Relaxed structures: Cmcm InPO4(011) on P63mc GaN(11-20)

1 cell of InPO4(011) on 2 of GaN(11-20), with [100] along [1-100]; the film is strained by +3.4% and −0.8% in the plane and −1.2% along its normal. The learned potential PET-MAD placed the film on the substrate, for up to three pairs of terminations. DFT then relaxed up to 6 Å on each side of the interface, with the rest of the substrate held and the rest of the film rigid, and the same atoms of each slab alone.

The interface (48 Ga, 14 In, 48 N, 56 O and 14 P atoms), relaxed in r2SCAN+rVV10:
180
Lattice="0 5.512 0 -10.3655 0 0 0 0 50.4" pbc="T T F"
N -7.115 0.934 6.882
N -1.933 0.934 6.882
N -9.708 4.575 6.883
N -4.525 4.575 6.883
Ga -5.309 0.725 7.11
Ga -0.126 0.725 7.11
Ga -7.901 4.783 7.108
Ga -2.718 4.783 7.108
Ga -7.774 1.857 8.431
Ga -2.591 1.857 8.431
Ga -5.184 3.653 8.43
Ga -0.002 3.653 8.43
N -9.723 1.835 8.469
N -4.54 1.835 8.469
N -7.133 3.675 8.469
N -1.95 3.675 8.469
N -7.143 0.927 10.059
Ga -5.188 0.911 10.086
N -1.96 0.927 10.059
Ga -0.005 0.911 10.086
N -9.734 4.583 10.058
Ga -7.779 4.6 10.086
N -4.551 4.583 10.058
Ga -2.597 4.6 10.086
N -9.727 1.837 11.653
Ga -7.774 1.837 11.653
N -4.544 1.837 11.653
Ga -2.592 1.837 11.653
N -7.135 3.675 11.653
Ga -5.183 3.675 11.653
N -1.953 3.675 11.653
Ga 0 3.675 11.653
N -7.135 0.919 13.244
Ga -5.183 0.919 13.244
N -1.953 0.919 13.244
Ga 0 0.919 13.244
N -9.727 4.593 13.244
Ga -7.774 4.593 13.244
N -4.544 4.593 13.244
Ga -2.592 4.593 13.244
N -9.727 1.837 14.836
Ga -7.774 1.837 14.836
N -4.544 1.837 14.836
Ga -2.592 1.837 14.836
N -7.135 3.675 14.836
Ga -5.183 3.675 14.836
N -1.953 3.675 14.836
Ga 0 3.675 14.836
N -7.135 0.919 16.427
Ga -5.183 0.919 16.427
N -1.953 0.919 16.427
Ga 0 0.919 16.427
N -9.727 4.593 16.427
Ga -7.774 4.593 16.427
N -4.544 4.593 16.427
Ga -2.592 4.593 16.427
N -9.727 1.837 18.018
Ga -7.774 1.837 18.018
N -4.544 1.837 18.018
Ga -2.592 1.837 18.018
N -7.135 3.675 18.018
Ga -5.183 3.675 18.018
N -1.953 3.675 18.018
Ga 0 3.675 18.018
N -7.127 0.905 19.578
Ga -5.178 0.918 19.624
N -1.959 0.929 19.634
Ga -0.003 0.919 19.602
N -9.741 4.597 19.594
Ga -7.782 4.598 19.566
N -4.534 4.59 19.62
Ga -2.593 4.594 19.634
N -7.128 3.654 21.079
N -9.728 1.828 21.177
Ga -7.759 1.83 21.151
N -4.555 1.831 21.238
Ga -2.618 1.856 21.21
Ga -5.186 3.679 21.219
Ga -0.005 3.659 21.168
N -1.962 3.697 21.287
N -7.121 0.837 22.714
N -9.742 4.599 22.734
Ga -7.777 4.56 22.674
Ga -0.005 0.91 22.797
N -4.504 4.6 22.837
Ga -5.189 0.913 22.885
N -1.965 0.972 22.868
Ga -2.59 4.658 22.9
N -7.084 3.495 23.997
Ga -7.928 1.871 24.109
Ga -10.284 3.545 24.224
N -9.754 1.779 24.338
Ga -2.731 2.036 24.27
Ga -5.292 3.593 24.302
N -4.554 1.838 24.484
N -1.833 3.713 24.628
O -7.528 0.077 25.919
O -9.767 4.429 25.927
O -4.818 4.473 25.954
O -7.772 3.015 26.354
P -8.32 4.413 26.553
In -1.434 4.262 26.732
In -6.582 1.521 27.083
P -4.613 4.368 27.44
O -3.152 4.387 27.865
O -5.255 3.048 28.014
O -5.283 0.124 28.112
O -8.365 4.678 28.052
O -0.548 2.874 28.24
O -0.63 0.27 28.258
O -2.711 1.644 28.386
O -7.914 1.719 28.661
P -1.257 1.587 28.834
In -4.45 1.638 29.538
In -9.717 4.342 29.502
P -7.71 1.645 30.15
O -1.026 1.615 30.341
O -6.248 1.644 30.593
O -8.392 0.345 30.699
O -8.405 2.936 30.729
O -3.515 0.182 30.91
O -3.515 3.099 30.911
O -5.64 4.395 31.01
O -0.608 4.387 31.107
P -4.201 4.398 31.482
In -2.264 1.641 32.042
In -7.447 4.4 32.041
P -0.328 4.396 32.603
O -3.962 4.401 32.979
O -9.248 4.4 33.064
O -0.983 0.195 33.168
O -1.016 3.101 33.175
O -6.538 0.334 33.462
O -6.518 2.939 33.459
O -8.644 1.625 33.571
O -3.562 1.634 33.654
P -7.199 1.642 34.031
In -0.079 1.644 34.59
In -5.261 4.396 34.591
P -3.325 1.64 35.151
O -6.96 1.645 35.528
O -1.88 1.644 35.612
O -4.013 0.345 35.724
O -3.981 2.951 35.716
O -9.516 0.183 36.007
O -9.535 3.09 36.011
O -1.276 4.381 36.119
O -6.56 4.39 36.202
P -10.196 4.398 36.579
In -8.259 1.641 37.139
In -3.077 4.4 37.139
P -6.322 4.396 37.7
O -9.957 4.401 38.077
O -4.876 4.393 38.163
O -6.99 0.187 38.294
O -6.995 3.095 38.298
O -2.189 0.357 38.504
O -2.192 2.928 38.509
O -9.595 1.642 38.706
O -4.323 1.64 38.728
P -2.858 1.642 39.116
In -0.978 4.397 39.615
In -6.077 1.641 39.82
P -9.37 1.641 40.198
O -2.562 1.638 40.594
O -7.948 1.636 40.723
O -10.072 0.356 40.764
O -10.067 2.928 40.763
O -5.253 0.205 41.349
O -5.252 3.074 41.348
O -2.162 4.397 41.251
O -7.363 4.391 41.562
P -5.861 4.395 42.043
In -9.274 4.397 42.095
In -3.734 1.636 42.306
P -2.062 4.394 42.785
O -2.712 0.154 43.333
O -2.723 3.127 43.33
O -0.547 4.385 43.255
O -5.649 4.395 43.495

The strained slab of Cmcm InPO4(011) alone (14 In, 56 O and 14 P atoms), relaxed in r2SCAN+rVV10:
84
Lattice="0 5.512 0 -10.3655 0 0 0 0 32" pbc="T T F"
O -4.865 4.39 7.124
O -7.807 0.146 7.268
O -7.801 3.121 7.27
O -9.977 4.384 7.352
P -8.463 4.388 7.814
In -6.79 1.631 8.285
In -1.265 4.389 8.49
P -4.663 4.389 8.576
O -3.164 4.389 9.065
O -5.275 0.197 9.267
O -5.275 3.069 9.268
O -8.351 4.39 9.349
O -0.463 0.35 9.82
O -0.464 2.917 9.822
O -2.588 1.633 9.862
O -7.959 1.635 9.999
P -1.166 1.633 10.388
In -4.455 1.634 10.775
In -9.55 4.39 10.97
P -7.668 1.635 11.477
O -6.206 1.633 11.876
O -0.949 1.631 11.881
O -8.342 0.35 12.088
O -8.34 2.919 12.089
O -3.54 0.177 12.298
O -3.541 3.09 12.3
O -5.662 4.39 12.434
O -0.562 4.384 12.507
P -4.214 4.39 12.893
In -2.277 1.633 13.453
In -7.46 4.393 13.452
P -0.341 4.388 14.013
O -3.975 4.394 14.39
O -9.261 4.392 14.475
O -0.997 0.188 14.578
O -1.029 3.094 14.586
O -6.551 0.326 14.873
O -6.532 2.932 14.869
O -8.657 1.618 14.982
O -3.575 1.627 15.064
P -7.212 1.634 15.441
In -0.092 1.637 16.001
In -5.274 4.389 16.002
P -3.338 1.632 16.562
O -6.973 1.638 16.939
O -1.893 1.636 17.023
O -4.027 0.338 17.134
O -3.994 2.944 17.127
O -9.529 0.175 17.418
O -9.549 3.082 17.422
O -1.289 4.374 17.53
O -6.573 4.383 17.613
P -10.209 4.39 17.99
In -3.09 4.393 18.549
In -8.272 1.633 18.55
P -6.336 4.388 19.111
O -9.97 4.394 19.488
O -4.889 4.385 19.574
O -7.004 0.18 19.705
O -7.008 3.088 19.708
O -2.203 0.35 19.915
O -2.205 2.921 19.92
O -9.608 1.635 20.117
O -4.336 1.633 20.138
P -2.872 1.634 20.527
In -0.991 4.39 21.025
In -6.09 1.634 21.231
P -9.383 1.633 21.609
O -2.576 1.631 22.005
O -7.962 1.629 22.134
O -10.085 0.348 22.174
O -10.08 2.921 22.173
O -2.175 4.39 22.662
O -5.267 0.198 22.76
O -5.265 3.066 22.758
O -7.376 4.383 22.973
In -9.287 4.39 23.506
P -5.874 4.388 23.453
In -3.747 1.629 23.716
P -2.075 4.387 24.195
O -2.725 0.147 24.743
O -2.736 3.119 24.741
O -0.56 4.378 24.666
O -5.662 4.387 24.905
